Relaxed point defects in Ga2Se5 (C2/m)

Each is one defect in a periodic cell, named by the atoms that it adds and removes. Nearby atoms may have rearranged, and its site needn't be the most stable one. Unless it was free, the lattice is the bulk crystal's, which may come from another functional.

One interstitial Ga atom (Ga17Se40, charge -3), loosely relaxed in r2SCAN+rVV10:
57
Lattice="5.3025 -7.5619 -7.407 -5.3025 -7.5619 7.407 -12.4592 0 0.0403" pbc="T T T"
Se -2.829 -7.084 -6.434
Se 0.982 -7.558 -4.614
Ga -1.559 -7.504 -4.589
Se -5.084 -9.405 -4.443
Ga -7.555 -9.46 -4.346
Ga -7.81 -5.644 -4.302
Se -5.374 -5.441 -4.107
Se -1.788 -9.525 -3.197
Ga 0.671 -9.495 -3.127
Ga 0.605 -5.655 -3.096
Se -8.686 -3.885 -2.971
Ga -5.351 -11.319 -2.86
Ga -5.548 -7.541 -2.937
Se -1.832 -5.724 -2.873
Se -7.804 -11.345 -2.804
Se -8.054 -7.621 -2.848
Ga -5.719 -3.899 -2.007
Se -10.73 -13.228 -0.984
Se -10.775 -9.437 -0.961
Se -10.706 -5.764 -1.013
Se -10.698 -1.812 -1.041
Se -4.501 -7.38 -0.858
Se -4.353 -11.306 -0.791
Se -3.644 -3.5 -0.837
Se -6.981 -2.368 -0.355
Se -6.278 -5.858 -0.318
Se -12.146 -7.566 -0.18
Se -5.964 -13.239 -0.093
Se -0.147 -3.75 0.143
Se -0.354 -11.33 0.181
Se -6.998 -9.362 0.345
Se -8.56 -3.841 0.665
Se -1.658 -13.271 0.92
Se -8.093 -11.405 0.938
Se -1.56 -5.604 0.95
Se -1.7 -9.458 0.996
Ga -5.144 -3.832 0.958
Se -1.531 -1.896 0.976
Se -8.549 -7.762 1.248
Ga -6.99 -3.826 2.511
Se -4.509 -11.323 2.77
Se -4.444 -7.506 2.758
Ga -6.961 -7.509 2.942
Ga -6.961 -11.381 3.001
Se -10.446 -5.748 3.047
Ga -12.912 -5.682 3.055
Se -3.556 -3.765 3.134
Ga -13.155 -9.57 3.19
Se -10.743 -9.707 3.368
Ga -4.717 -9.425 4.296
Ga -4.647 -5.575 4.295
Se -7.101 -5.525 4.359
Se -7.161 -9.399 4.473
Ga -10.953 -7.653 4.586
Se -13.449 -7.519 4.557
Se -9.908 -7.585 6.664
Se -17.391 -7.523 7.221

One interstitial Ga atom (Ga17Se40, charge +2, atomic moments summing to 0.7 μB), loosely relaxed in r2SCAN+rVV10:
57
Lattice="5.3025 -7.5619 -7.407 -5.3025 -7.5619 7.407 -12.4592 0 0.0403" pbc="T T T"
Se -2.783 -7.55 -6.396
Se 0.921 -7.59 -4.493
Ga -7.839 -9.455 -4.393
Se -5.343 -9.454 -4.446
Ga -1.557 -7.539 -4.359
Ga -7.733 -5.66 -4.442
Se -5.242 -5.673 -4.393
Ga 0.626 -5.644 -2.955
Se -8.17 -11.373 -2.903
Ga -5.689 -11.331 -2.924
Se -1.897 -9.454 -2.873
Ga 0.603 -9.454 -2.912
Ga -5.689 -7.578 -2.923
Se -8.17 -7.537 -2.903
Se -1.858 -5.657 -2.868
Se -8.096 -3.781 -2.901
Ga -5.615 -3.757 -2.889
Se -4.365 -3.971 -0.903
Se -10.71 -1.893 -0.851
Se -10.716 -13.249 -0.838
Se -4.606 -11.33 -0.807
Se -10.704 -9.456 -0.84
Se -4.606 -7.579 -0.806
Se -10.716 -5.661 -0.838
Se -12.334 -15.027 -0.039
Se -6.105 -13.092 -0.012
Se -12.411 -11.307 0.047
Se -12.413 -7.6 0.048
Se -6.105 -5.819 -0.011
Se -12.331 -3.879 -0.039
Se -6.392 -9.455 0.088
Se -6.942 -1.894 0.186
Ga -4.222 -1.893 0.567
Se -1.611 -13.205 0.825
Se -1.603 -9.455 0.835
Se -1.61 -5.706 0.825
Se -1.628 -1.893 0.813
Se -7.918 -11.362 0.9
Se -7.919 -7.548 0.901
Se -8.087 -3.798 1.012
Se -4.332 -11.338 2.921
Se -4.331 -7.572 2.922
Se -4.382 -3.757 2.914
Ga -6.815 -11.337 2.995
Ga -13.014 -9.455 2.989
Se -10.522 -9.454 2.992
Ga -6.814 -7.575 2.995
Ga -13.035 -5.688 2.965
Se -10.544 -5.674 3.014
Ga -6.86 -3.807 3.049
Se -7.164 -9.456 4.518
Ga -4.668 -9.456 4.459
Se -13.398 -7.566 4.506
Ga -10.918 -7.59 4.519
Se -7.16 -5.691 4.537
Ga -4.677 -5.703 4.451
Se -9.668 -7.377 6.504

One interstitial Ga atom (Ga17Se40, charge -2, atomic moments summing to 0.7 μB), loosely relaxed in r2SCAN+rVV10:
57
Lattice="5.3025 -7.5619 -7.407 -5.3025 -7.5619 7.407 -12.4592 0 0.0403" pbc="T T T"
Se -2.74 -7.162 -6.472
Se 0.997 -7.577 -4.585
Ga -1.515 -7.544 -4.56
Ga -7.597 -9.466 -4.366
Se -5.116 -9.38 -4.422
Ga -7.792 -5.643 -4.35
Se -5.355 -5.497 -4.171
Se -1.776 -9.538 -3.157
Ga 0.69 -9.519 -3.095
Ga 0.611 -5.695 -3.042
Ga -5.37 -11.327 -2.883
Se -8.139 -7.609 -2.901
Ga -5.648 -7.543 -2.928
Se -1.844 -5.759 -2.877
Se -8.486 -3.837 -2.912
Se -7.811 -11.351 -2.814
Ga -5.818 -3.884 -2.169
Se -10.707 -5.77 -0.954
Se -10.745 -1.793 -0.992
Se -10.76 -13.24 -0.948
Se -10.77 -9.449 -0.92
Se -3.801 -3.446 -0.868
Se -4.319 -11.315 -0.813
Se -4.764 -7.304 -0.767
Se -6.499 -5.679 -0.406
Se -5.819 -13.214 -0.142
Se -12.152 -7.576 -0.124
Se -7.055 -2.165 -0.139
Se -0.154 -3.752 0.123
Se -0.291 -11.318 0.15
Se -6.834 -9.475 0.295
Se -8.632 -3.691 0.77
Se -1.672 -13.226 0.899
Se -1.694 -9.468 0.95
Se -1.57 -5.625 0.939
Se -1.563 -1.92 0.95
Se -8.054 -11.477 0.953
Ga -5.208 -3.787 0.987
Se -8.359 -7.835 1.13
Ga -7.023 -3.846 2.58
Se -4.454 -11.361 2.831
Se -4.391 -7.534 2.774
Ga -6.89 -7.551 2.93
Ga -6.929 -11.4 3.011
Se -10.432 -5.754 3.032
Ga -12.91 -5.674 3.034
Ga -13.122 -9.514 3.121
Se -3.561 -3.776 3.114
Se -10.716 -9.691 3.314
Ga -4.708 -9.442 4.323
Ga -4.622 -5.593 4.301
Se -7.085 -5.577 4.362
Se -7.156 -9.423 4.468
Se -13.427 -7.512 4.542
Ga -10.928 -7.649 4.567
Se -9.851 -7.636 6.639
Se -17.474 -7.503 7.252

One interstitial Se atom (Ga16Se41, charge +2), loosely relaxed in r2SCAN+rVV10:
57
Lattice="5.3025 -7.5619 -7.407 -5.3025 -7.5619 7.407 -12.4592 0 0.0403" pbc="T T T"
Se 2.847 -7.554 -7.323
Se -2.77 -7.557 -6.415
Se 0.839 -7.56 -4.476
Ga -7.745 -9.452 -4.385
Se -5.274 -9.457 -4.385
Ga -1.637 -7.56 -4.364
Ga -7.749 -5.669 -4.386
Se -5.276 -5.665 -4.387
Ga 0.554 -9.433 -2.966
Ga 0.554 -5.684 -2.967
Se -8.141 -11.371 -2.922
Ga -5.647 -11.349 -2.855
Se -8.18 -7.56 -2.925
Ga -5.664 -7.56 -2.883
Ga -5.649 -3.775 -2.856
Se -8.143 -3.749 -2.924
Se -1.928 -9.47 -2.846
Se -1.929 -5.65 -2.845
Se -10.475 -13.241 -0.999
Se -10.481 -1.886 -0.995
Se -10.682 -9.372 -0.89
Se -10.683 -5.748 -0.89
Se -4.646 -7.562 -0.761
Se -4.662 -11.353 -0.743
Se -4.666 -3.767 -0.743
Se -12.357 -11.176 -0.009
Se -12.272 -7.551 -0.048
Se -12.366 -3.93 -0.005
Se -6.497 -13.132 0.143
Se -6.299 -9.42 0.062
Se -6.31 -5.71 0.066
Se -6.488 -1.997 0.142
Se -1.539 -9.492 0.752
Se -1.538 -5.631 0.754
Se -1.676 -12.927 0.901
Se -1.673 -2.189 0.902
Se -8.024 -11.316 0.978
Se -7.974 -7.561 0.96
Se -8.024 -3.807 0.976
Se -4.386 -11.38 2.901
Ga -12.987 -9.464 2.932
Se -4.322 -7.56 2.879
Ga -12.987 -5.658 2.937
Se -4.385 -3.738 2.9
Ga -6.867 -11.33 3.035
Se -10.502 -9.502 2.953
Ga -6.811 -7.56 3.004
Se -10.504 -5.619 2.951
Ga -6.867 -3.793 3.035
Ga -4.638 -9.469 4.389
Se -13.4 -7.562 4.397
Ga -10.901 -7.56 4.366
Ga -4.634 -5.65 4.386
Se -7.109 -9.434 4.557
Se -7.108 -5.686 4.557
Se -10.178 -7.561 6.607
Se -16.979 -7.563 7.205

One interstitial Se atom (Ga16Se41, charge +4), loosely relaxed in r2SCAN+rVV10:
57
Lattice="5.3025 -7.5619 -7.407 -5.3025 -7.5619 7.407 -12.4592 0 0.0403" pbc="T T T"
Se -6.219 -7.565 -7.358
Se -2.641 -7.561 -6.492
Se -5.313 -9.448 -4.456
Se -5.304 -5.675 -4.453
Ga -7.777 -9.417 -4.418
Ga -1.577 -7.559 -4.421
Se 0.926 -7.554 -4.438
Ga -7.769 -5.698 -4.422
Se -8.158 -11.336 -2.957
Ga 0.548 -9.437 -2.952
Ga 0.537 -5.675 -2.953
Se -8.148 -3.784 -2.954
Ga -5.647 -11.315 -2.895
Se -1.928 -9.444 -2.878
Se -8.172 -7.555 -2.9
Ga -5.665 -7.562 -2.93
Se -1.937 -5.671 -2.881
Ga -5.639 -3.809 -2.892
Se -10.571 -13.23 -0.977
Se -10.572 -1.9 -0.978
Se -4.611 -11.269 -0.799
Se -10.81 -9.478 -0.78
Se -4.621 -7.564 -0.807
Se -10.826 -5.631 -0.777
Se -4.603 -3.848 -0.795
Se -0.016 -11.134 0.003
Se -6.258 -9.377 0.007
Se -12.433 -7.575 0.038
Se -6.266 -5.747 0.011
Se -0.036 -4.015 0.01
Se -6.372 -13.052 0.141
Se -6.352 -2.075 0.139
Se -7.977 -11.364 0.89
Se -1.618 -9.468 0.863
Se -7.987 -7.555 0.884
Se -1.63 -5.676 0.869
Se -7.966 -3.758 0.892
Se -2.03 -13.095 0.992
Se -2.057 -1.987 1.003
Se -4.393 -11.365 2.918
Ga -6.838 -7.56 2.923
Se -4.329 -7.56 2.887
Se -4.384 -3.751 2.921
Ga -6.883 -11.379 2.989
Se -10.477 -9.489 2.987
Ga -12.954 -9.426 3.023
Ga -12.96 -5.698 3.023
Se -10.483 -5.632 2.982
Ga -6.875 -3.738 2.993
Ga -4.695 -9.456 4.374
Ga -4.69 -5.665 4.373
Se -7.16 -9.436 4.492
Ga -10.749 -7.558 4.47
Se -7.155 -5.683 4.491
Se -13.258 -7.562 4.562
Se -9.859 -7.557 6.707
Se -7.281 -7.555 7.062

One interstitial Se atom (Ga16Se41, charge -2), loosely relaxed in r2SCAN+rVV10:
57
Lattice="5.3025 -7.5619 -7.407 -5.3025 -7.5619 7.407 -12.4592 0 0.0403" pbc="T T T"
Se -2.673 -7.376 -6.528
Ga -1.513 -7.558 -4.551
Se -5.194 -9.409 -4.541
Se 0.99 -7.585 -4.548
Ga -7.688 -9.484 -4.425
Ga -7.845 -5.676 -4.407
Se -5.378 -5.57 -4.321
Se -1.779 -9.628 -3.238
Ga -5.391 -11.299 -2.969
Ga 0.65 -9.451 -2.984
Ga -5.65 -7.593 -2.989
Ga 0.621 -5.699 -3.011
Se -8.322 -3.758 -2.951
Se -8.151 -7.618 -2.93
Se -1.845 -5.773 -2.857
Se -7.828 -11.331 -2.812
Ga -5.944 -4.227 -2.319
Se -4.378 -2.858 -1.365
Se -4.404 -11.305 -0.859
Se -4.741 -7.42 -0.859
Se -10.741 -5.736 -0.89
Se -10.815 -9.404 -0.824
Se -10.688 -1.856 -0.815
Se -10.75 -13.298 -0.713
Se -6.508 -5.67 -0.432
Se -5.95 -13.104 -0.174
Se -12.195 -7.529 -0.179
Se -6.42 -1.733 -0.08
Se -0.509 -11.304 0.224
Se -0.329 -3.79 0.17
Se -6.771 -9.42 0.36
Se -8.211 -3.614 0.602
Se -1.828 -13.214 0.91
Se -1.884 -9.451 0.906
Se -1.75 -1.984 0.939
Se -1.679 -5.632 0.963
Se -8.049 -11.346 1.076
Se -8.206 -7.745 1.277
Se -4.947 -4.626 1.453
Ga -6.951 -3.961 2.561
Se -10.756 -9.428 2.691
Se -4.394 -11.379 2.875
Se -10.458 -5.641 2.898
Ga -13.085 -9.424 2.967
Se -4.292 -7.536 2.978
Ga -12.947 -5.657 3.033
Ga -6.873 -11.367 3.1
Ga -6.771 -7.568 3.089
Se -3.612 -3.804 3.405
Ga -10.906 -7.675 4.273
Ga -4.555 -9.479 4.426
Se -13.398 -7.515 4.515
Se -7.111 -5.583 4.475
Se -6.991 -9.455 4.624
Ga -4.646 -5.642 4.566
Se -9.958 -7.49 6.466
Se -17.415 -7.613 7.306

One interstitial Se atom (Ga16Se41, charge -4), loosely relaxed in r2SCAN+rVV10:
57
Lattice="5.3025 -7.5619 -7.407 -5.3025 -7.5619 7.407 -12.4592 0 0.0403" pbc="T T T"
Se 5.166 -7.572 -7.344
Se -2.414 -7.434 -6.597
Se -5.307 -9.416 -4.472
Ga -1.455 -7.575 -4.483
Se -5.345 -5.671 -4.514
Ga -7.82 -5.675 -4.399
Ga -7.781 -9.473 -4.325
Se 1.029 -7.471 -4.339
Se -1.789 -9.547 -3.13
Se -2.005 -5.695 -2.965
Ga -5.632 -3.799 -2.951
Ga -5.464 -11.341 -2.936
Ga 0.648 -9.394 -2.856
Ga -5.625 -7.53 -2.926
Se -8.132 -3.79 -2.852
Se -7.921 -11.342 -2.751
Se -8.124 -7.557 -2.846
Ga 0.479 -5.671 -2.815
Se -4.224 -11.412 -0.979
Se -4.417 -7.616 -0.973
Se -4.449 -3.704 -0.996
Se -10.988 -13.199 -0.883
Se -10.977 -5.651 -0.663
Se -10.945 -9.364 -0.635
Se -10.956 -1.96 -0.614
Se -5.907 -9.406 -0.141
Se -6.003 -1.953 -0.126
Se -6.015 -13.235 -0.039
Se -0.06 -11.38 0.028
Se -0.238 -7.583 0.174
Se -7.942 -5.764 0.19
Se -0.201 -3.811 0.151
Se -8.067 -3.202 0.744
Se -7.716 -11.439 0.832
Se -7.97 -8.125 0.804
Se -1.801 -13.226 0.921
Se -1.833 -9.463 1.003
Se -1.821 -1.824 1.027
Se -1.87 -5.669 1.094
Se -5.435 -5.596 1.501
Ga -6.767 -3.941 2.628
Ga -6.532 -7.449 2.678
Se -10.641 -9.471 2.905
Se -10.575 -5.679 2.898
Ga -6.79 -11.337 2.957
Se -4.296 -11.407 3.089
Ga -13.107 -9.442 3.063
Ga -13.038 -5.665 3.101
Se -3.792 -3.522 3.22
Se -3.954 -7.781 3.265
Ga -4.686 -5.595 4.187
Se -7.162 -9.414 4.35
Se -7.185 -5.672 4.41
Ga -10.804 -7.573 4.465
Ga -4.742 -9.53 4.61
Se -13.283 -7.565 4.634
Se -9.586 -7.503 6.439

One interstitial Se atom (Ga16Se41, charge +3, atomic moments summing to 0.7 μB), loosely relaxed in r2SCAN+rVV10:
57
Lattice="5.3025 -7.5619 -7.407 -5.3025 -7.5619 7.407 -12.4592 0 0.0403" pbc="T T T"
Se -2.679 -7.559 -6.478
Se 0.924 -7.561 -4.493
Ga -7.77 -9.469 -4.445
Se -5.299 -9.455 -4.426
Ga -1.571 -7.561 -4.422
Se -5.302 -5.663 -4.426
Ga -7.773 -5.648 -4.443
Ga 0.58 -9.447 -2.983
Se -8.205 -7.56 -2.99
Ga 0.58 -5.676 -2.981
Se -8.142 -11.361 -2.937
Ga -5.645 -11.323 -2.87
Se -1.901 -9.436 -2.874
Ga -5.706 -7.56 -2.925
Se -1.902 -5.686 -2.873
Se -8.145 -3.755 -2.936
Ga -5.647 -3.796 -2.87
Se -10.607 -13.22 -0.94
Se -10.71 -9.436 -0.871
Se -10.709 -5.687 -0.87
Se -10.607 -1.899 -0.939
Se -4.635 -11.269 -0.763
Se -4.675 -7.56 -0.797
Se -4.634 -3.849 -0.763
Se -11.629 -15.121 0.037
Se -12.452 -11.142 0.042
Se -6.32 -9.391 0.027
Se -12.269 -7.561 -0.026
Se -6.325 -5.735 0.029
Se -12.453 -3.979 0.044
Se -6.389 -13.081 0.144
Se -6.382 -2.045 0.139
Se -1.563 -9.413 0.831
Se -1.561 -5.708 0.832
Se -1.868 -12.853 0.917
Se -8.006 -11.372 0.919
Se -8.027 -7.558 0.922
Se -8.005 -3.747 0.916
Se -1.863 -2.267 0.916
Se -4.394 -11.326 2.926
Se -4.363 -7.561 2.898
Se -4.393 -3.796 2.924
Ga -6.883 -11.371 3.003
Se -10.469 -9.49 2.998
Ga -12.953 -9.421 3
Ga -6.863 -7.561 2.956
Ga -12.952 -5.697 3.002
Se -10.469 -5.63 2.999
Ga -6.882 -3.75 3.001
Ga -4.728 -9.444 4.411
Ga -4.728 -5.677 4.409
Se -7.194 -9.454 4.505
Se -13.273 -7.56 4.539
Ga -10.768 -7.561 4.47
Se -7.194 -5.666 4.503
Se -9.919 -7.56 6.72
Se -7.427 -7.556 7.204

One interstitial Se atom (Ga16Se41, charge +1, atomic moments summing to 0.7 μB), loosely relaxed in r2SCAN+rVV10:
57
Lattice="5.3025 -7.5619 -7.407 -5.3025 -7.5619 7.407 -12.4592 0 0.0403" pbc="T T T"
Se 3.183 -7.731 -7.131
Se -2.728 -7.551 -6.453
Se 0.848 -7.552 -4.492
Ga -7.726 -9.496 -4.379
Se -5.267 -9.459 -4.432
Ga -1.621 -7.553 -4.381
Se -5.245 -5.651 -4.429
Ga -7.713 -5.631 -4.444
Ga 0.559 -9.442 -2.983
Se -8.154 -7.545 -2.993
Ga 0.57 -5.667 -2.981
Se -8.108 -11.382 -2.873
Ga -5.62 -11.363 -2.893
Ga -5.654 -7.551 -2.921
Se -1.919 -5.65 -2.86
Se -8.114 -3.758 -2.917
Ga -5.628 -3.758 -2.898
Se -1.931 -9.449 -2.849
Se -10.46 -13.12 -0.99
Se -10.516 -1.908 -0.963
Se -10.658 -9.378 -0.935
Se -10.677 -5.677 -0.917
Se -4.633 -11.351 -0.779
Se -4.627 -7.547 -0.813
Se -4.638 -3.745 -0.785
Se -12.152 -7.584 -0.109
Se -0.041 -11.195 0.024
Se -0.066 -3.975 0.031
Se -6.394 -13.216 0.076
Se -6.299 -9.448 0.059
Se -6.298 -5.687 0.062
Se -6.397 -1.917 0.073
Se -1.565 -9.404 0.767
Se -1.599 -5.715 0.799
Se -1.732 -12.828 0.915
Se -7.998 -11.284 0.963
Se -7.951 -7.546 0.954
Se -7.997 -3.802 0.963
Se -1.859 -2.424 1.06
Se -4.389 -11.347 2.902
Ga -13.022 -9.453 2.949
Se -10.542 -9.462 2.945
Se -4.346 -7.547 2.914
Se -10.555 -5.655 2.946
Se -4.434 -3.768 2.908
Ga -6.871 -11.32 3.021
Ga -6.835 -7.556 3.023
Ga -13.037 -5.681 2.975
Ga -6.903 -3.792 3.043
Ga -4.653 -9.461 4.422
Se -13.48 -7.574 4.431
Ga -10.992 -7.564 4.42
Ga -4.66 -5.649 4.441
Se -7.136 -9.439 4.564
Se -7.145 -5.686 4.586
Se -10.09 -7.534 6.583
Se -17.004 -7.504 7.135

One interstitial Se atom (Ga16Se41, charge -1, atomic moments summing to 0.7 μB), loosely relaxed in r2SCAN+rVV10:
57
Lattice="5.3025 -7.5619 -7.407 -5.3025 -7.5619 7.407 -12.4592 0 0.0403" pbc="T T T"
Se -2.717 -7.402 -6.508
Se -5.187 -9.411 -4.514
Se 0.988 -7.572 -4.546
Ga -1.495 -7.54 -4.511
Ga -7.672 -9.488 -4.39
Ga -7.856 -5.649 -4.403
Se -5.375 -5.577 -4.375
Se -1.754 -9.619 -3.228
Ga -5.376 -11.316 -2.959
Ga 0.688 -9.481 -3.014
Ga -5.67 -7.566 -3.019
Ga 0.618 -5.682 -3
Se -8.159 -7.598 -2.93
Se -8.345 -3.754 -2.929
Se -7.818 -11.35 -2.8
Se -1.851 -5.763 -2.844
Ga -5.82 -3.995 -2.495
Se -4.119 -3.094 -1.149
Se -4.306 -11.298 -0.882
Se -10.742 -9.419 -0.867
Se -4.818 -7.354 -0.853
Se -10.687 -5.732 -0.916
Se -10.727 -1.813 -0.882
Se -10.766 -13.273 -0.774
Se -6.496 -5.616 -0.591
Se -5.736 -13.115 -0.239
Se -12.099 -7.551 -0.135
Se -6.859 -1.791 0.137
Se -0.44 -11.302 0.206
Se -0.271 -3.789 0.17
Se -6.829 -9.471 0.339
Se -8.406 -3.607 0.716
Se -1.811 -13.185 0.9
Se -1.809 -9.423 0.911
Se -1.63 -5.64 0.946
Se -1.691 -1.971 0.949
Se -8.12 -11.385 1.077
Se -8.236 -7.755 1.173
Se -4.999 -4.577 1.29
Ga -6.958 -3.954 2.571
Se -4.438 -11.356 2.875
Se -4.337 -7.544 2.901
Se -10.731 -9.578 3.029
Ga -13.123 -9.425 3.017
Ga -6.829 -7.56 3.014
Ga -12.936 -5.66 3.032
Se -10.449 -5.717 2.96
Ga -6.913 -11.37 3.082
Se -3.602 -3.804 3.301
Ga -4.634 -9.451 4.398
Se -7.094 -5.579 4.425
Ga -10.92 -7.655 4.454
Se -13.415 -7.499 4.533
Ga -4.622 -5.648 4.482
Se -7.091 -9.427 4.57
Se -9.862 -7.562 6.559
Se -17.46 -7.571 7.294

Ga in place of one Se atom (Ga17Se39, charge +3), loosely relaxed in r2SCAN+rVV10:
56
Lattice="5.3025 -7.5619 -7.407 -5.3025 -7.5619 7.407 -12.4592 0 0.0403" pbc="T T T"
Se -7.034 -7.558 -7.295
Ga -1.197 -7.552 -4.929
Se 1.255 -7.563 -4.577
Ga -7.655 -9.41 -4.371
Ga -7.654 -5.713 -4.377
Se -5.182 -9.445 -4.25
Se -5.18 -5.677 -4.262
Se -1.784 -9.289 -3.158
Ga 0.678 -9.415 -3.054
Se -1.786 -5.831 -3.143
Ga 0.677 -5.71 -3.05
Se -8.148 -11.324 -2.91
Se -8.145 -3.798 -2.914
Ga -5.66 -11.36 -2.797
Se -8.1 -7.559 -2.849
Ga -5.659 -3.764 -2.81
Ga -5.612 -7.558 -2.727
Se -10.721 -9.398 -0.885
Se -10.72 -5.726 -0.883
Se -10.518 -13.239 -0.798
Se -10.516 -1.884 -0.797
Se -4.782 -11.482 -0.608
Se -4.652 -7.543 -0.593
Se -4.786 -3.632 -0.616
Se -12.177 -7.561 -0.142
Se -6.576 -13.399 0.118
Se -0.082 -11.234 0.075
Se -0.079 -3.882 0.083
Se -6.581 -1.831 0.142
Se -6.41 -9.486 0.186
Se -6.394 -5.713 0.179
Se -1.676 -9.568 0.746
Se -1.673 -5.553 0.745
Se -1.53 -13.273 0.857
Se -1.528 -1.85 0.861
Se -8.053 -11.339 1.042
Se -7.997 -7.563 1.05
Se -8.062 -3.772 1.042
Se -4.294 -11.305 2.945
Ga -13.026 -9.611 2.866
Ga -13.026 -5.506 2.866
Se -4.296 -3.82 2.94
Ga -6.784 -11.318 3.039
Se -10.551 -9.494 2.983
Se -4.325 -7.562 2.956
Se -10.553 -5.62 2.985
Ga -6.785 -3.812 3.037
Ga -6.818 -7.565 3.103
Se -13.456 -7.559 4.242
Ga -10.963 -7.558 4.397
Ga -4.582 -9.43 4.511
Ga -4.584 -5.693 4.51
Se -7.087 -9.477 4.624
Se -7.09 -5.651 4.621
Se -10.139 -7.563 6.604
Ga -14.105 -7.56 6.677

Ga in place of one Se atom (Ga17Se39, charge +5), loosely relaxed in r2SCAN+rVV10:
56
Lattice="5.3025 -7.5619 -7.407 -5.3025 -7.5619 7.407 -12.4592 0 0.0403" pbc="T T T"
Se -2.486 -7.559 -6.547
Ga -7.44 -9.978 -4.995
Ga -7.444 -5.158 -4.984
Se -5.107 -9.459 -4.572
Se -5.112 -5.678 -4.569
Ga -1.358 -7.554 -4.464
Se 1.142 -7.554 -4.444
Ga -5.094 -7.569 -3.072
Ga -5.521 -11.341 -2.975
Se -8.009 -11.242 -3.039
Ga 0.698 -9.449 -2.979
Se -1.788 -5.668 -2.952
Ga 0.693 -5.659 -2.983
Se -8.011 -3.888 -3.033
Ga -5.521 -3.801 -2.963
Se -1.786 -9.434 -2.944
Se -10.835 -13.232 -0.88
Se -4.501 -11.277 -0.86
Se -10.55 -9.693 -0.897
Se -4.512 -7.569 -0.874
Se -10.552 -5.408 -0.898
Se -10.839 -1.888 -0.881
Se -4.506 -3.848 -0.847
Se -6.182 -9.606 -0.145
Se -6.224 -5.486 -0.1
Se -6.194 -13.277 0.007
Se 0.007 -11.526 -0.017
Se 0.002 -3.599 -0.015
Se -6.157 -1.82 -0.009
Se -0.518 -7.561 0.105
Ga -10.341 -7.549 0.277
Se -1.788 -13.336 0.724
Se -1.793 -1.771 0.73
Se -7.853 -11.394 0.791
Se -7.959 -7.563 0.817
Se -7.857 -3.73 0.805
Se -1.757 -9.413 0.972
Se -1.761 -5.709 0.974
Ga -6.786 -11.361 2.888
Se -4.288 -11.33 2.893
Se -10.566 -9.416 2.93
Se -4.497 -7.554 2.851
Se -10.573 -5.736 2.923
Se -4.286 -3.779 2.897
Ga -6.782 -3.738 2.901
Ga -6.999 -7.551 3.004
Ga -13.033 -9.395 3.088
Ga -13.042 -5.744 3.094
Se -7.265 -9.506 4.439
Ga -4.785 -9.44 4.357
Ga -4.782 -5.67 4.361
Se -7.264 -5.6 4.446
Ga -10.886 -7.575 4.535
Se -13.406 -7.571 4.639
Se -9.753 -7.568 6.573
Se -5.34 -7.563 7.285

Ga in place of one Se atom (Ga17Se39, charge -1), relaxed in r2SCAN+rVV10:
56
Lattice="5.3025 -7.5619 -7.407 -5.3025 -7.5619 7.407 -12.4592 0 0.0403" pbc="T T T"
Se -2.576 -7.561 -6.543
Ga -1.501 -7.562 -4.455
Ga -7.739 -9.437 -4.419
Se -5.242 -9.436 -4.444
Se 0.979 -7.562 -4.447
Ga -7.74 -5.686 -4.419
Se -5.242 -5.689 -4.445
Se -8.081 -11.339 -2.894
Ga -5.612 -11.343 -2.931
Ga 0.599 -9.452 -2.913
Se -1.897 -9.437 -2.934
Se -8.091 -7.562 -2.864
Ga -5.612 -7.562 -2.901
Se -1.897 -5.686 -2.935
Ga 0.599 -5.671 -2.913
Se -8.082 -3.785 -2.895
Ga -5.613 -3.781 -2.931
Se -4.525 -3.796 -0.85
Se -10.834 -13.216 -0.773
Se -4.524 -11.328 -0.849
Se -10.794 -9.46 -0.804
Se -4.526 -7.562 -0.822
Se -10.793 -5.666 -0.805
Se -10.832 -1.908 -0.773
Se -6.201 -13.226 0.007
Se -12.431 -11.43 0.036
Se -6.212 -9.452 0.026
Se -0.087 -7.56 0.046
Se -6.212 -5.673 0.026
Se -12.43 -3.689 0.037
Se -6.202 -1.897 0.007
Se -7.897 -11.363 0.845
Se -7.898 -3.76 0.844
Se -1.739 -13.172 0.944
Se -1.721 -9.422 0.896
Se -7.894 -7.562 0.899
Se -1.721 -5.703 0.896
Se -1.735 -1.95 0.942
Ga -6.835 -11.365 2.94
Se -10.558 -9.453 2.949
Se -10.558 -5.671 2.949
Ga -6.836 -3.757 2.94
Se -4.356 -11.341 2.96
Ga -13.058 -9.458 2.971
Ga -6.825 -7.561 2.992
Se -4.352 -7.562 2.987
Ga -13.058 -5.665 2.971
Se -4.356 -3.782 2.959
Se -7.219 -9.487 4.464
Ga -4.708 -9.463 4.506
Se -13.391 -7.562 4.515
Ga -10.914 -7.562 4.479
Ga -4.707 -5.659 4.504
Se -7.219 -5.635 4.464
Se -9.81 -7.561 6.549
Ga -6.028 -7.556 6.755
